Relaxed structures: amorphous Si0.7Ca0.3O1.7 on GaN

The learned potential PET-MAD made the insulator by melting and quenching. DFT then relaxed each cell, the stacks only partly.

A periodic stack with two interfaces, and hydrogen caps where the channel is cut (Ca13Ga120H18N120O84Si31), relaxed in r2SCAN:
386
Lattice="9.5674 5.5237 0 -9.5674 5.5237 0 0 0 49.2623" pbc="T T T"
Ga 6.395 5.473 0.008
Ga -6.403 5.394 0.099
Ga -4.771 8.267 0.135
Ga -1.554 8.275 0.157
Ga -1.627 2.74 0.253
N -0.001 1.836 0.619
N -1.588 4.599 0.586
N 1.65 4.65 0.58
N -6.422 7.308 0.584
N 3.246 7.398 0.565
N -4.723 4.627 0.679
N 4.79 4.591 0.668
N 7.988 4.618 0.664
N -3.16 7.348 0.708
N 0.05 7.338 0.7
N 6.369 7.317 0.667
N 1.534 10.098 0.702
Ga 3.191 7.373 2.537
Ga 0.011 1.829 2.603
Ga -4.77 4.603 2.603
Ga -1.594 4.623 2.594
Ga 1.607 4.623 2.553
Ga 4.78 4.61 2.601
Ga 7.976 4.611 2.601
Ga -6.39 7.353 2.58
Ga -3.182 7.358 2.626
Ga 0.018 7.362 2.6
Ga 6.361 7.351 2.617
Ga 1.577 10.111 2.611
N 0 0 3.237
N -4.784 2.762 3.237
N -1.595 2.762 3.237
N 1.595 2.762 3.237
N 4.784 2.762 3.237
N -6.378 5.524 3.237
N -3.189 5.524 3.237
N 0 5.524 3.237
N 3.189 5.524 3.237
N 6.378 5.524 3.237
N -1.595 8.286 3.237
N 1.595 8.286 3.237
Ga 0 0 5.194
Ga -4.784 2.762 5.194
Ga -1.595 2.762 5.194
Ga 1.595 2.762 5.194
Ga 4.784 2.762 5.194
Ga -6.378 5.524 5.194
Ga -3.189 5.524 5.194
Ga 0 5.524 5.194
Ga 3.189 5.524 5.194
Ga 6.378 5.524 5.194
Ga -1.595 8.286 5.194
Ga 1.595 8.286 5.194
N -3.189 1.841 5.835
N 0 1.841 5.835
N 3.189 1.841 5.835
N -7.973 4.603 5.835
N -4.784 4.603 5.835
N -1.595 4.603 5.835
N 1.595 4.603 5.835
N 4.784 4.603 5.835
N 7.973 4.603 5.835
N -3.189 7.365 5.835
N 0 7.365 5.835
N 3.189 7.365 5.835
Ga -3.189 1.841 7.792
Ga 0 1.841 7.792
Ga 3.189 1.841 7.792
Ga -7.973 4.603 7.792
Ga -4.784 4.603 7.792
Ga -1.595 4.603 7.792
Ga 1.595 4.603 7.792
Ga 4.784 4.603 7.792
Ga 7.973 4.603 7.792
Ga -3.189 7.365 7.792
Ga 0 7.365 7.792
Ga 3.189 7.365 7.792
N 0 0 8.432
N -4.784 2.762 8.432
N -1.595 2.762 8.432
N 1.595 2.762 8.432
N 4.784 2.762 8.432
N -6.378 5.524 8.432
N -3.189 5.524 8.432
N 0 5.524 8.432
N 3.189 5.524 8.432
N 6.378 5.524 8.432
N -1.595 8.286 8.432
N 1.595 8.286 8.432
Ga 0 0 10.389
Ga -4.784 2.762 10.389
Ga -1.595 2.762 10.389
Ga 1.595 2.762 10.389
Ga 4.784 2.762 10.389
Ga -6.378 5.524 10.389
Ga -3.189 5.524 10.389
Ga 0 5.524 10.389
Ga 3.189 5.524 10.389
Ga 6.378 5.524 10.389
Ga -1.595 8.286 10.389
Ga 1.595 8.286 10.389
N -3.189 1.841 11.029
N 0 1.841 11.029
N 3.189 1.841 11.029
N -7.973 4.603 11.029
N -4.784 4.603 11.029
N -1.595 4.603 11.029
N 1.595 4.603 11.029
N 4.784 4.603 11.029
N 7.973 4.603 11.029
N -3.189 7.365 11.029
N 0 7.365 11.029
N 3.189 7.365 11.029
H -3.189 1.841 12.049
H 0 1.841 12.049
H 3.189 1.841 12.049
H -7.973 4.603 12.049
H -1.595 4.603 12.049
H 4.784 4.603 12.049
H -3.189 7.365 12.049
H 0 7.365 12.049
H 3.189 7.365 12.049
H -3.189 1.841 16.009
H 0 1.841 16.009
H 3.189 1.841 16.009
H -7.973 4.603 16.009
H -1.595 4.603 16.009
H 4.784 4.603 16.009
H -3.189 7.365 16.009
H 0 7.365 16.009
H 3.189 7.365 16.009
N -3.189 1.841 17.029
N 0 1.841 17.029
N 3.189 1.841 17.029
N -7.973 4.603 17.029
N -4.784 4.603 17.029
N -1.595 4.603 17.029
N 1.595 4.603 17.029
N 4.784 4.603 17.029
N 7.973 4.603 17.029
N -3.189 7.365 17.029
N 0 7.365 17.029
N 3.189 7.365 17.029
Ga 0 0 17.669
Ga -4.784 2.762 17.669
Ga -1.595 2.762 17.669
Ga 1.595 2.762 17.669
Ga 4.784 2.762 17.669
Ga -6.378 5.524 17.669
Ga -3.189 5.524 17.669
Ga 0 5.524 17.669
Ga 3.189 5.524 17.669
Ga 6.378 5.524 17.669
Ga -1.595 8.286 17.669
Ga 1.595 8.286 17.669
N 0 0 19.626
N -4.784 2.762 19.626
N -1.595 2.762 19.626
N 1.595 2.762 19.626
N 4.784 2.762 19.626
N -6.378 5.524 19.626
N -3.189 5.524 19.626
N 0 5.524 19.626
N 3.189 5.524 19.626
N 6.378 5.524 19.626
N -1.595 8.286 19.626
N 1.595 8.286 19.626
Ga -3.189 1.841 20.266
Ga 0 1.841 20.266
Ga 3.189 1.841 20.266
Ga -7.973 4.603 20.266
Ga -4.784 4.603 20.266
Ga -1.595 4.603 20.266
Ga 1.595 4.603 20.266
Ga 4.784 4.603 20.266
Ga 7.973 4.603 20.266
Ga -3.189 7.365 20.266
Ga 0 7.365 20.266
Ga 3.189 7.365 20.266
N -3.189 1.841 22.223
N 0 1.841 22.223
N 3.189 1.841 22.223
N -7.973 4.603 22.223
N -4.784 4.603 22.223
N -1.595 4.603 22.223
N 1.595 4.603 22.223
N 4.784 4.603 22.223
N 7.973 4.603 22.223
N -3.189 7.365 22.223
N 0 7.365 22.223
N 3.189 7.365 22.223
Ga 0 0 22.863
Ga -4.784 2.762 22.863
Ga -1.595 2.762 22.863
Ga 1.595 2.762 22.863
Ga 4.784 2.762 22.863
Ga -6.378 5.524 22.863
Ga -3.189 5.524 22.863
Ga 0 5.524 22.863
Ga 3.189 5.524 22.863
Ga 6.378 5.524 22.863
Ga -1.595 8.286 22.863
Ga 1.595 8.286 22.863
N 0 0 24.82
N -4.784 2.762 24.82
N -1.595 2.762 24.82
N 1.595 2.762 24.82
N 4.784 2.762 24.82
N -6.378 5.524 24.82
N -3.189 5.524 24.82
N 0 5.524 24.82
N 3.189 5.524 24.82
N 6.378 5.524 24.82
N -1.595 8.286 24.82
N 1.595 8.286 24.82
Ga -7.971 4.602 25.421
Ga 0.017 7.369 25.419
Ga -3.186 1.841 25.453
Ga 0.014 1.849 25.472
Ga 3.186 1.85 25.468
Ga -4.775 4.618 25.485
Ga -1.609 4.611 25.475
Ga 1.57 4.612 25.519
Ga 4.789 4.605 25.465
Ga -3.206 7.352 25.479
Ga 3.179 7.363 25.465
Ga -1.598 10.107 25.475
N -7.985 4.629 27.324
N 0.082 7.41 27.318
N -3.176 1.836 27.398
N 0.03 1.843 27.441
N 3.174 1.89 27.4
N -4.78 4.636 27.426
N -1.648 4.602 27.415
N 4.8 4.634 27.408
N -3.251 7.344 27.427
N 3.169 7.363 27.422
N 1.489 4.661 27.517
N -1.594 10.039 27.468
Ga -0.003 11.034 27.939
Ga -4.794 2.777 27.951
Ga -1.583 2.767 28.006
Ga 4.774 2.782 28.034
Ga 3.164 5.526 28.036
Ga -6.394 5.559 27.98
Ga -1.563 8.107 28.02
Ga 1.604 8.344 28.042
Ga 6.41 5.524 28.052
Ga -0.186 5.664 28.087
Ga 1.603 2.796 28.164
Ga -3.159 5.532 28.273
O -1.463 6.675 29.329
O -6.846 5.519 29.741
O -1.297 2.938 29.782
O 3.446 5.223 29.848
O 4.659 8.19 29.777
O 1.408 8.7 29.847
O 4.77 2.895 29.916
O 2.05 2.975 29.945
O 6.786 5.766 29.878
O 0.006 10.948 29.91
O -3.704 5.088 30.078
Si -8.061 4.693 30.385
Si 3.402 3.67 30.461
Si -4.341 3.796 30.796
Si 8.093 5.381 30.82
Ca -2.687 7.542 31.15
Ca 4.839 6.308 31.243
Si -1.634 2.733 31.31
O -1.629 9.457 31.387
O -3.26 2.835 31.649
O -1.317 1.189 31.81
O -5.489 3.899 31.938
O 3.563 3.959 32.046
O -7.911 4.929 31.982
O -1.003 3.975 32.141
Si -6.489 4.874 32.77
O -2.92 5.874 32.9
O -5.65 6.254 32.926
O 5.318 5.412 33.28
O -4.042 8.221 33.254
Si 4.483 4.026 33.443
Si -1.665 4.769 33.419
Si -4.225 6.633 33.656
O -6.816 4.313 34.241
O -0.624 5.635 34.252
Ca 6.184 7.318 34.329
O -2.324 3.708 34.414
O 2.547 7.09 34.372
O 3.538 3.879 34.728
Ca 1.494 5.297 35.016
Si 3.142 8.397 34.99
O -4.228 6.313 35.207
O -4.859 3 35.257
Ca -2.248 5.426 36.038
Ca -5.698 5.218 36.516
O 2.527 8.838 36.504
O 0.976 3.916 36.819
Ca 3.422 2.972 36.894
O -7.508 6.455 37.245
O -1.103 6.679 37.312
O 1.52 6.763 37.638
O -1.617 3.798 37.81
Si 2.624 7.931 37.834
O -4.727 6.879 38.009
O 4.067 7.245 37.983
Si 0.048 3.733 38.078
O 4.041 4.562 38.167
O -4.213 4.358 38.339
Si 0.055 6.576 38.331
Si 1.154 0.889 38.53
O 0.219 2.247 38.776
Si 4.272 5.901 38.915
O 0.232 10.568 38.88
Si -2.719 4.046 38.994
O 0.196 5.075 39.126
Si -4.224 5.907 39.129
O 2.255 8.91 39.09
O -2.659 5.576 39.623
O 5.753 6.085 39.611
O 0.016 7.734 39.552
Si 0.776 9.229 39.725
O -7.582 6.454 39.935
O -2.614 2.89 40.087
O 3.163 6.21 40.15
O -5.069 5.891 40.512
Si 6.331 7.059 40.772
O 3.447 2.752 40.99
Si -6.398 6.652 41.032
O 0.718 9.553 41.29
Ca 0.625 6.212 41.393
Ca 0.119 0.779 41.469
O 5.008 7.555 41.648
O 7.416 6.408 41.736
Si 3.674 6.616 41.656
Si 3.414 3.747 42.248
O 4.179 5.162 42.214
O -7.024 6.048 42.367
O 2.433 7.282 42.402
O 1.861 4.119 42.582
O -0.185 2.433 42.971
O -0.488 5.136 43.006
Ca 2.208 9.455 43.04
Si 0.416 3.855 43.337
O 4.237 2.923 43.362
Ca -2.043 1.553 43.93
Si 4.444 3.114 44.919
O 8.747 5.267 44.887
O 0.639 3.998 44.995
O -2.702 3.46 45.148
Ca -1.37 5.307 45.228
O 5.219 4.481 45.318
O -3.986 7.479 45.295
O 0.964 1.524 45.448
O -0.592 7.453 45.372
O -5.394 3.673 45.461
O -7.809 4.608 45.458
O 5.419 6.907 45.521
O 3.03 3.141 45.637
Si -9.132 5.583 45.842
Ca -2.121 9.186 45.784
Si -3.981 2.964 45.967
Si 1.464 2.955 45.962
Si -6.413 4.593 46.328
O -5.838 6.112 46.396
Si 5.105 5.634 46.507
Si -4.414 6.811 46.749
Si -0.145 7.347 46.912
O -3.328 5.793 47.344
O 6.422 5.339 47.418
O -9.453 5.462 47.406
O 3.761 5.705 47.366
O -0.322 5.779 47.397
O 1.289 7.876 47.401
O 1.15 3.147 47.503
O -3.852 2.982 47.572
O -4.637 8.144 47.602
O -1.352 8.245 47.617
O -6.48 4.205 47.88
Ga -4.74 2.827 49.184
Ga 1.584 2.797 49.233
Ga 0.028 5.537 49.204
Ga -3.176 5.553 49.213
Ga 3.273 5.562 49.161
Ga 1.633 8.3 49.153
Ga 0.007 11.02 49.229

A periodic stack with two interfaces, and hydrogen caps where the channel is cut (Ca13Ga120H18N120O84Si31), relaxed in r2SCAN:
386
Lattice="9.5674 5.5237 0 -9.5674 5.5237 0 0 0 48.2238" pbc="T T T"
Ga 4.756 2.759 0.001
Ga 1.531 8.312 0.049
Ga -0.002 5.545 0.06
Ga 6.334 5.478 0.095
Ga 9.499 5.53 0.06
Ga -1.658 8.275 0.097
Ga 4.697 8.315 0.118
N 1.615 4.597 0.547
N -0.05 1.889 0.613
N 3.125 1.873 0.608
N -1.578 4.58 0.638
N 4.731 4.594 0.648
N -7.977 4.661 0.579
N -3.242 7.28 0.607
N 6.32 7.372 0.641
N -4.844 4.61 0.696
N 7.931 4.579 0.729
N -0.042 7.373 0.733
N 3.126 7.364 0.656
Ga 1.605 4.597 2.546
Ga -3.191 1.845 2.603
Ga 3.175 1.846 2.564
Ga -0.003 1.858 2.575
Ga -7.966 4.615 2.567
Ga -4.793 4.612 2.616
Ga -1.592 4.6 2.592
Ga 4.771 4.6 2.595
Ga -3.199 7.348 2.576
Ga -0.005 7.367 2.634
Ga 3.176 7.359 2.603
Ga -1.597 10.121 2.638
N 0 0 3.237
N -4.784 2.762 3.237
N -1.595 2.762 3.237
N 1.595 2.762 3.237
N 4.784 2.762 3.237
N -6.378 5.524 3.237
N -3.189 5.524 3.237
N 0 5.524 3.237
N 3.189 5.524 3.237
N 6.378 5.524 3.237
N -1.595 8.286 3.237
N 1.595 8.286 3.237
Ga 0 0 5.194
Ga -4.784 2.762 5.194
Ga -1.595 2.762 5.194
Ga 1.595 2.762 5.194
Ga 4.784 2.762 5.194
Ga -6.378 5.524 5.194
Ga -3.189 5.524 5.194
Ga 0 5.524 5.194
Ga 3.189 5.524 5.194
Ga 6.378 5.524 5.194
Ga -1.595 8.286 5.194
Ga 1.595 8.286 5.194
N -3.189 1.841 5.834
N 0 1.841 5.834
N 3.189 1.841 5.834
N -7.973 4.603 5.834
N -4.784 4.603 5.834
N -1.595 4.603 5.834
N 1.595 4.603 5.834
N 4.784 4.603 5.834
N 7.973 4.603 5.834
N -3.189 7.365 5.834
N 0 7.365 5.834
N 3.189 7.365 5.834
Ga -3.189 1.841 7.792
Ga 0 1.841 7.792
Ga 3.189 1.841 7.792
Ga -7.973 4.603 7.792
Ga -4.784 4.603 7.792
Ga -1.595 4.603 7.792
Ga 1.595 4.603 7.792
Ga 4.784 4.603 7.792
Ga 7.973 4.603 7.792
Ga -3.189 7.365 7.792
Ga 0 7.365 7.792
Ga 3.189 7.365 7.792
N 0 0 8.432
N -4.784 2.762 8.432
N -1.595 2.762 8.432
N 1.595 2.762 8.432
N 4.784 2.762 8.432
N -6.378 5.524 8.432
N -3.189 5.524 8.432
N 0 5.524 8.432
N 3.189 5.524 8.432
N 6.378 5.524 8.432
N -1.595 8.286 8.432
N 1.595 8.286 8.432
Ga 0 0 10.389
Ga -4.784 2.762 10.389
Ga -1.595 2.762 10.389
Ga 1.595 2.762 10.389
Ga 4.784 2.762 10.389
Ga -6.378 5.524 10.389
Ga -3.189 5.524 10.389
Ga 0 5.524 10.389
Ga 3.189 5.524 10.389
Ga 6.378 5.524 10.389
Ga -1.595 8.286 10.389
Ga 1.595 8.286 10.389
N -3.189 1.841 11.029
N 0 1.841 11.029
N 3.189 1.841 11.029
N -7.973 4.603 11.029
N -4.784 4.603 11.029
N -1.595 4.603 11.029
N 1.595 4.603 11.029
N 4.784 4.603 11.029
N 7.973 4.603 11.029
N -3.189 7.365 11.029
N 0 7.365 11.029
N 3.189 7.365 11.029
H -3.189 1.841 12.049
H 0 1.841 12.049
H 3.189 1.841 12.049
H -7.973 4.603 12.049
H -1.595 4.603 12.049
H 4.784 4.603 12.049
H -3.189 7.365 12.049
H 0 7.365 12.049
H 3.189 7.365 12.049
H -3.189 1.841 16.009
H 0 1.841 16.009
H 3.189 1.841 16.009
H -7.973 4.603 16.009
H -1.595 4.603 16.009
H 4.784 4.603 16.009
H -3.189 7.365 16.009
H 0 7.365 16.009
H 3.189 7.365 16.009
N -3.189 1.841 17.029
N 0 1.841 17.029
N 3.189 1.841 17.029
N -7.973 4.603 17.029
N -4.784 4.603 17.029
N -1.595 4.603 17.029
N 1.595 4.603 17.029
N 4.784 4.603 17.029
N 7.973 4.603 17.029
N -3.189 7.365 17.029
N 0 7.365 17.029
N 3.189 7.365 17.029
Ga 0 0 17.669
Ga -4.784 2.762 17.669
Ga -1.595 2.762 17.669
Ga 1.595 2.762 17.669
Ga 4.784 2.762 17.669
Ga -6.378 5.524 17.669
Ga -3.189 5.524 17.669
Ga 0 5.524 17.669
Ga 3.189 5.524 17.669
Ga 6.378 5.524 17.669
Ga -1.595 8.286 17.669
Ga 1.595 8.286 17.669
N 0 0 19.626
N -4.784 2.762 19.626
N -1.595 2.762 19.626
N 1.595 2.762 19.626
N 4.784 2.762 19.626
N -6.378 5.524 19.626
N -3.189 5.524 19.626
N 0 5.524 19.626
N 3.189 5.524 19.626
N 6.378 5.524 19.626
N -1.595 8.286 19.626
N 1.595 8.286 19.626
Ga -3.189 1.841 20.266
Ga 0 1.841 20.266
Ga 3.189 1.841 20.266
Ga -7.973 4.603 20.266
Ga -4.784 4.603 20.266
Ga -1.595 4.603 20.266
Ga 1.595 4.603 20.266
Ga 4.784 4.603 20.266
Ga 7.973 4.603 20.266
Ga -3.189 7.365 20.266
Ga 0 7.365 20.266
Ga 3.189 7.365 20.266
N -3.189 1.841 22.223
N 0 1.841 22.223
N 3.189 1.841 22.223
N -7.973 4.603 22.223
N -4.784 4.603 22.223
N -1.595 4.603 22.223
N 1.595 4.603 22.223
N 4.784 4.603 22.223
N 7.973 4.603 22.223
N -3.189 7.365 22.223
N 0 7.365 22.223
N 3.189 7.365 22.223
Ga 0 0 22.863
Ga -4.784 2.762 22.863
Ga -1.595 2.762 22.863
Ga 1.595 2.762 22.863
Ga 4.784 2.762 22.863
Ga -6.378 5.524 22.863
Ga -3.189 5.524 22.863
Ga 0 5.524 22.863
Ga 3.189 5.524 22.863
Ga 6.378 5.524 22.863
Ga -1.595 8.286 22.863
Ga 1.595 8.286 22.863
N 0 0 24.82
N -4.784 2.762 24.82
N -1.595 2.762 24.82
N 1.595 2.762 24.82
N 4.784 2.762 24.82
N -6.378 5.524 24.82
N -3.189 5.524 24.82
N 0 5.524 24.82
N 3.189 5.524 24.82
N 6.378 5.524 24.82
N -1.595 8.286 24.82
N 1.595 8.286 24.82
Ga -4.788 4.618 25.403
Ga 1.598 4.608 25.442
Ga -3.165 1.833 25.451
Ga 0.003 1.837 25.467
Ga -7.965 4.614 25.496
Ga -1.574 4.594 25.48
Ga 4.782 4.609 25.462
Ga -6.375 7.364 25.458
Ga -3.183 7.362 25.458
Ga 0.002 7.367 25.515
Ga 3.171 7.355 25.467
Ga -1.585 10.125 25.52
N -4.761 4.597 27.328
N 1.641 4.626 27.339
N -3.139 1.842 27.43
N 0.03 1.829 27.385
N -1.51 4.57 27.433
N 4.811 4.618 27.383
N -7.901 4.656 27.438
N -3.159 7.316 27.391
N -6.337 7.366 27.395
N 0.028 7.38 27.497
N 3.21 7.364 27.458
N -1.555 10.12 27.529
Ga -4.743 2.767 27.755
Ga 1.626 2.769 27.959
Ga -3.131 5.459 27.982
Ga -4.754 8.295 27.99
Ga -1.525 2.742 28.133
Ga -9.483 5.55 28.128
Ga 0.076 5.506 28.069
Ga 3.229 5.5 28.091
Ga 6.376 5.517 28.102
Ga -6.285 5.555 28.079
Ga -1.609 8.245 28.114
Ga 1.641 8.357 28.171
O 1.642 3.02 29.745
O -3.251 4.858 29.692
O -4.52 8.375 29.767
O -1.427 2.366 29.909
O 0.388 5.416 29.926
O 2.996 5.367 29.903
O -5.797 5.635 29.885
O 6.045 5.622 29.873
O 1.636 8.647 29.93
O 0.316 0.293 29.964
O -1.852 7.96 29.991
Si 1.716 4.498 30.373
Si -4.398 5.309 30.721
Si -0.642 1.314 30.823
Si -3.325 8.048 30.755
Ca 0.234 7.449 31.046
Ca -7.375 4.938 31.416
Si 6.387 5.4 31.411
O -3.735 6.645 31.516
O 7.915 5.887 31.688
O 6.375 3.748 31.859
O -4.8 4.255 31.858
O 0.277 1.99 31.984
O 1.692 4.285 31.994
O 5.387 6.012 32.501
O 1.806 8.637 32.699
Si 0.784 3.242 32.862
Ca 4.208 7.85 32.952
O -6.252 6.241 33.282
O 0.175 6.737 33.269
O -0.431 4.11 33.479
Ca -4.105 5.448 33.827
Si 1.363 7.69 33.904
Ca 5.41 4.356 34.05
O 1.618 2.63 34.095
Si -0.548 5.542 34.231
O -2.045 6.043 34.33
O 2.592 6.833 34.44
Si -7.132 6.798 34.474
O -4.529 3.396 34.797
O -8.121 5.584 34.967
O -3.847 8.033 35.227
O 0.676 8.571 35.19
O 0.163 5.723 35.661
O -6.327 7.289 35.815
O 6.26 5.232 35.898
Ca -1.624 7.583 35.921
Si 1.453 9.84 35.948
Si -5.127 3.129 36.231
Si -4.768 7.179 36.225
O -4.22 5.687 36.29
O 4.284 6.986 36.386
O 2.907 9.24 36.391
Ca 2.092 6.198 36.557
Si 5.293 5.825 36.961
O 0.593 10.212 37.249
O 4.155 4.709 37.514
O -4.294 3.357 37.689
O -4.617 7.705 37.797
O -1.519 6.882 38.041
Ca -3.383 5.438 38.326
O 5.813 6.48 38.373
Si 4.474 3.51 38.582
O 1.564 1.175 38.831
Si -8.857 5.28 38.778
O 3.345 7.605 38.893
Si 4.987 7.819 38.965
O 3.12 3.228 39.398
O 8.859 5.495 39.405
O 0.8 7.308 39.414
Si -0.828 7.073 39.458
O 1.696 9.738 39.524
O 5.705 3.919 39.588
O -4.895 4.859 39.839
Si 2.133 8.225 39.828
Si 2.19 2.052 40.021
O -1.154 5.7 40.318
O -1.581 8.231 40.336
O -3.942 2.286 40.44
Ca 7.061 5.894 40.388
O -3.946 7.108 40.735
Si -3.133 8.507 40.779
O 1.087 2.836 40.92
Si -5.074 5.937 40.955
O -6.52 6.668 41.06
O 2.656 8.122 41.329
Si -0.929 5.374 41.9
O -1.114 3.755 42.047
O 6.439 3.869 42.089
Si 0.128 2.746 42.196
O -0.531 1.262 42.276
O -4.769 5.25 42.441
O 0.488 5.823 42.442
Ca 4.608 8.26 42.414
O -2.205 5.997 42.772
Ca 1.124 8.04 42.882
O -0.277 9.717 42.987
Si -3.556 5.502 43.512
Si 9.226 5.676 43.47
O 0.918 3.111 43.62
Ca -2.16 8.714 44.054
O -3.438 4.023 44.156
O 2.92 7.24 44.153
O 7.812 5.781 44.317
O 0.926 0.656 44.36
O 3.169 2.022 44.437
O -0.262 7.342 44.435
Ca 1.311 5.359 44.554
O -3.959 6.671 44.557
O 5.434 7.304 44.63
Si 1.585 2.077 44.758
Si 3.962 7.065 45.366
Si -5.272 7.049 45.515
Si -3.531 3.198 45.611
Si 7.654 6.164 45.884
Si -0.127 7.453 46.007
O -2.145 2.299 46.174
O 1.348 2.76 46.205
O 3.385 5.848 46.28
O -5.887 5.83 46.376
O -4.777 8.282 46.406
O 4.493 8.325 46.431
O 6.395 5.394 46.494
O 0.048 5.864 46.469
O -1.512 8.159 46.493
O 1.208 8.251 46.482
O -3.177 4.467 46.6
O 9.05 5.796 46.557
Ga 1.541 2.755 48.096
Ga 3.201 5.557 48.136
Ga -1.672 2.764 48.197
Ga -3.222 5.401 48.185
Ga -6.353 5.573 48.156
